Relaxed structures: Sr2In

One point defect at a time was put into Sr2In: In vacancy (9-fold site); In interstitial. The perfect cell has 27 atoms. Its lattice was held, and the atoms relaxed.

Sr2In (P31m), relaxed in r2SCAN:
{"group": "P31m", "cell": {"a": 9.581, "c": 4.559}, "sites": [["In", "1a", 0, 0, 0.0004], ["In", "2b", "1/3", "2/3", 0.4998], ["Sr", "3c", 0, 0.4025, 0], ["Sr", "3c", 0, 0.739, 0.5]]}

Sr2In (P31m), relaxed in PBEsol:
{"group": "P31m", "cell": {"a": 9.489, "c": 4.446}, "sites": [["In", "1a", 0, 0, 0.0005], ["In", "2b", "1/3", "2/3", 0.4998], ["Sr", "3c", 0, 0.4003, 0], ["Sr", "3c", 0, 0.7373, 0.5]]}

A neutral In vacancy (9-fold site) in Sr2In (P31m), 27-atom cell, relaxed in r2SCAN:
{"group": "R3", "cell": {"a": 16.594, "c": 13.678}, "sites": [["In", "3a", 0, 0, 0.1863], ["In", "3a", 0, 0, 0.8021], ["In", "9b", 0.0017, 0.3258, 0.5039], ["In", "9b", 0.002, 0.6606, 0.6665], ["Sr", "9b", 0.0768, 0.8403, 0.5054], ["Sr", "9b", 0.0842, 0.8427, 0.172], ["Sr", "9b", 0.0874, 0.842, 0.8228], ["Sr", "9b", 0.1848, 0.4507, 0.991], ["Sr", "9b", 0.1867, 0.448, 0.3459], ["Sr", "9b", 0.1921, 0.0622, 0.9964]]}

A neutral In vacancy (9-fold site) in Sr2In (P31m), 27-atom cell, relaxed in PBEsol:
{"group": "R3", "cell": {"a": 16.436, "c": 13.339}, "sites": [["In", "3a", 0, 0, 0.4696], ["In", "3a", 0, 0, 0.8537], ["In", "9b", 0.0014, 0.661, 0.3332], ["In", "9b", 0.0015, 0.3271, 0.1702], ["Sr", "9b", 0.0785, 0.8418, 0.1718], ["Sr", "9b", 0.085, 0.8437, 0.8383], ["Sr", "9b", 0.0882, 0.5784, 0.1566], ["Sr", "9b", 0.1867, 0.4513, 0.6587], ["Sr", "9b", 0.1884, 0.4482, 0.0115], ["Sr", "9b", 0.1924, 0.0637, 0.6631]]}

A neutral In interstitial in Sr2In (P31m), 27-atom cell, relaxed in r2SCAN:
28
Lattice="-4.7904 8.2972 4.5593 -4.7904 -8.2972 4.5593 9.5807 0 4.5593" pbc="T T T"
In 0.096 0.072 4.484
Sr 3.766 0.375 4.469
Sr -1.975 3.266 4.452
In -4.678 8.094 4.484
Sr -1.539 -3.528 4.563
In 4.816 -2.836 5.249
In -4.765 -2.836 6.47
Sr -3.595 -6.148 6.598
Sr -2.482 -0.166 6.598
In 0.031 -5.578 6.789
Sr 1.477 -2.162 6.795
Sr 7.068 -0.282 6.795
In -4.79 2.689 6.79
In 4.832 2.678 6.788
Sr 1.144 2.207 6.916
In 0.024 5.461 6.887
Sr -3.353 6.118 6.917
In 4.815 -2.837 8.051
Sr -1.864 -3.47 9.011
In -0.134 -0.08 9.044
Sr -5.667 -0.006 9.011
Sr -2.231 2.947 9.029
Sr 3.331 4.764 9.029
Sr 2.602 -5.285 9.122
Sr 3.802 0.304 9.122
Sr 1.362 -2.193 11.157
Sr 1.111 2.233 11.354
Sr -2.507 -0.24 11.476

A neutral In interstitial in Sr2In (P31m), 27-atom cell, relaxed in PBEsol:
28
Lattice="-4.7446 8.2179 4.4462 -4.7446 -8.2179 4.4462 9.4892 0 4.4462" pbc="T T T"
Sr -1.93 3.225 4.337
Sr -1.51 -3.457 4.445
In 0.097 0.053 4.372
Sr 3.713 0.355 4.367
In -4.65 8.024 4.371
In 4.77 -2.808 5.084
Sr -3.546 -6.071 6.432
In -4.72 -2.809 6.406
Sr -2.482 -0.161 6.433
In 0.026 -5.529 6.621
Sr 1.479 -2.16 6.632
Sr 6.976 -0.284 6.632
In -4.738 2.661 6.623
In 4.785 2.659 6.622
In 0.024 5.409 6.621
Sr 1.14 2.21 6.737
Sr -3.304 6.043 6.737
In 4.768 -2.809 7.903
Sr -1.851 -3.411 8.783
In -0.118 -0.068 8.818
Sr -5.635 -0.024 8.783
Sr -2.186 2.913 8.813
Sr 3.293 4.742 8.813
Sr 2.601 -5.265 8.89
Sr 3.726 0.296 8.891
Sr 1.358 -2.196 10.878
Sr 1.108 2.235 11.078
Sr -2.507 -0.244 11.182
